Relaxed structures from a DFT study of NH adsorbed on Ir(111)

They can include metastable forms and reference structures, such as a clean host or a free molecule. Learned potentials proposed many of the starting structures, and made any amorphous part.

A slab (HIr96N), relaxed in rev-vdW-DF2 with the first 64 atoms held:
98
Lattice="10.9144 0 0 -5.4572 9.4522 0 0 0 27.5" pbc="T T F"
Ir 1.364 0.788 6
Ir 4.093 0.788 6
Ir 6.822 0.788 6
Ir 9.55 0.788 6
Ir 0 3.151 6
Ir 2.729 3.151 6
Ir 5.457 3.151 6
Ir 8.186 3.151 6
Ir -1.364 5.514 6
Ir 1.364 5.514 6
Ir 4.093 5.514 6
Ir 6.822 5.514 6
Ir -2.729 7.877 6
Ir 0 7.877 6
Ir 2.729 7.877 6
Ir 5.457 7.877 6
Ir 0 0 8.228
Ir 2.729 0 8.228
Ir 5.457 0 8.228
Ir 8.186 0 8.228
Ir -1.364 2.363 8.228
Ir 1.364 2.363 8.228
Ir 4.093 2.363 8.228
Ir 6.822 2.363 8.228
Ir -2.729 4.726 8.228
Ir 0 4.726 8.228
Ir 2.729 4.726 8.228
Ir 5.457 4.726 8.228
Ir -4.093 7.089 8.228
Ir -1.364 7.089 8.228
Ir 1.364 7.089 8.228
Ir 4.093 7.089 8.228
Ir 0 1.575 10.456
Ir 2.729 1.575 10.456
Ir 5.457 1.575 10.456
Ir 8.186 1.575 10.456
Ir -1.364 3.938 10.456
Ir 1.364 3.938 10.456
Ir 4.093 3.938 10.456
Ir 6.822 3.938 10.456
Ir -2.729 6.301 10.456
Ir 0 6.301 10.456
Ir 2.729 6.301 10.456
Ir 5.457 6.301 10.456
Ir -4.093 8.665 10.456
Ir -1.364 8.665 10.456
Ir 1.364 8.665 10.456
Ir 4.093 8.665 10.456
Ir 1.364 0.788 12.684
Ir 4.093 0.788 12.684
Ir 6.822 0.788 12.684
Ir 9.55 0.788 12.684
Ir 0 3.151 12.684
Ir 2.729 3.151 12.684
Ir 5.457 3.151 12.684
Ir 8.186 3.151 12.684
Ir -1.364 5.514 12.684
Ir 1.364 5.514 12.684
Ir 4.093 5.514 12.684
Ir 6.822 5.514 12.684
Ir -2.729 7.877 12.684
Ir 0 7.877 12.684
Ir 2.729 7.877 12.684
Ir 5.457 7.877 12.684
Ir 2.743 0.009 14.915
Ir 5.46 0.009 14.905
Ir -1.362 2.359 14.907
Ir 1.378 2.363 14.907
Ir 4.094 2.362 14.874
Ir 6.815 2.356 14.905
Ir 0.006 4.723 14.894
Ir 2.736 4.714 14.907
Ir 5.457 4.71 14.915
Ir 8.185 4.722 14.892
Ir -4.093 7.089 14.901
Ir -1.361 7.092 14.892
Ir 1.369 7.089 14.907
Ir 4.098 7.084 14.894
Ir 2.735 9.449 14.893
Ir -5.45 9.45 14.894
Ir 0.01 1.561 17.081
Ir 8.202 1.563 17.086
Ir -1.355 3.935 17.081
Ir 1.332 3.957 17.077
Ir 6.875 3.95 17.077
Ir -2.719 6.296 17.08
Ir 0.007 6.295 17.081
Ir 2.746 6.3 17.081
Ir 5.466 6.298 17.082
Ir -1.348 8.612 17.077
Ir -4.085 8.659 17.082
Ir 1.383 8.656 17.086
Ir 4.107 8.656 17.08
Ir 2.69 1.545 17.171
Ir 5.527 1.535 17.173
Ir 4.1 3.987 17.171
N 4.114 2.351 18.346
H 4.115 2.35 19.372

A slab (HIr96N), relaxed in rev-vdW-DF2 with the first 64 atoms held:
98
Lattice="10.9144 0 0 -5.4572 9.4522 0 0 0 27.5" pbc="T T F"
Ir 1.364 0.788 6
Ir 4.093 0.788 6
Ir 6.822 0.788 6
Ir 9.55 0.788 6
Ir 0 3.151 6
Ir 2.729 3.151 6
Ir 5.457 3.151 6
Ir 8.186 3.151 6
Ir -1.364 5.514 6
Ir 1.364 5.514 6
Ir 4.093 5.514 6
Ir 6.822 5.514 6
Ir -2.729 7.877 6
Ir 0 7.877 6
Ir 2.729 7.877 6
Ir 5.457 7.877 6
Ir 0 0 8.228
Ir 2.729 0 8.228
Ir 5.457 0 8.228
Ir 8.186 0 8.228
Ir -1.364 2.363 8.228
Ir 1.364 2.363 8.228
Ir 4.093 2.363 8.228
Ir 6.822 2.363 8.228
Ir -2.729 4.726 8.228
Ir 0 4.726 8.228
Ir 2.729 4.726 8.228
Ir 5.457 4.726 8.228
Ir -4.093 7.089 8.228
Ir -1.364 7.089 8.228
Ir 1.364 7.089 8.228
Ir 4.093 7.089 8.228
Ir 0 1.575 10.456
Ir 2.729 1.575 10.456
Ir 5.457 1.575 10.456
Ir 8.186 1.575 10.456
Ir -1.364 3.938 10.456
Ir 1.364 3.938 10.456
Ir 4.093 3.938 10.456
Ir 6.822 3.938 10.456
Ir -2.729 6.301 10.456
Ir 0 6.301 10.456
Ir 2.729 6.301 10.456
Ir 5.457 6.301 10.456
Ir -4.093 8.665 10.456
Ir -1.364 8.665 10.456
Ir 1.364 8.665 10.456
Ir 4.093 8.665 10.456
Ir 1.364 0.788 12.684
Ir 4.093 0.788 12.684
Ir 6.822 0.788 12.684
Ir 9.55 0.788 12.684
Ir 0 3.151 12.684
Ir 2.729 3.151 12.684
Ir 5.457 3.151 12.684
Ir 8.186 3.151 12.684
Ir -1.364 5.514 12.684
Ir 1.364 5.514 12.684
Ir 4.093 5.514 12.684
Ir 6.822 5.514 12.684
Ir -2.729 7.877 12.684
Ir 0 7.877 12.684
Ir 2.729 7.877 12.684
Ir 5.457 7.877 12.684
Ir -1.361 2.361 14.892
Ir 1.373 2.364 14.903
Ir 4.098 2.373 14.907
Ir 6.821 2.362 14.901
Ir -2.728 4.727 14.901
Ir 0.007 4.727 14.9
Ir 2.739 4.729 14.901
Ir 5.457 4.726 14.901
Ir -1.362 7.09 14.901
Ir 1.372 7.084 14.903
Ir 4.096 7.078 14.901
Ir 6.815 7.08 14.907
Ir -5.454 9.444 14.903
Ir -2.725 9.45 14.898
Ir 0 9.45 14.901
Ir 2.731 9.446 14.9
Ir 0.018 1.565 17.084
Ir 2.746 1.575 17.078
Ir 5.463 1.572 17.078
Ir 8.197 1.566 17.082
Ir -1.351 3.934 17.082
Ir 1.328 3.912 17.083
Ir 6.88 3.905 17.087
Ir -2.722 6.298 17.078
Ir 0.014 6.297 17.079
Ir -4.084 8.649 17.078
Ir -1.358 8.661 17.081
Ir 1.375 8.654 17.079
Ir 4.098 8.709 17.083
Ir 4.11 3.891 17.18
Ir 2.697 6.319 17.188
Ir 5.507 6.31 17.18
N 4.1 5.509 18.386
H 4.099 5.51 19.411
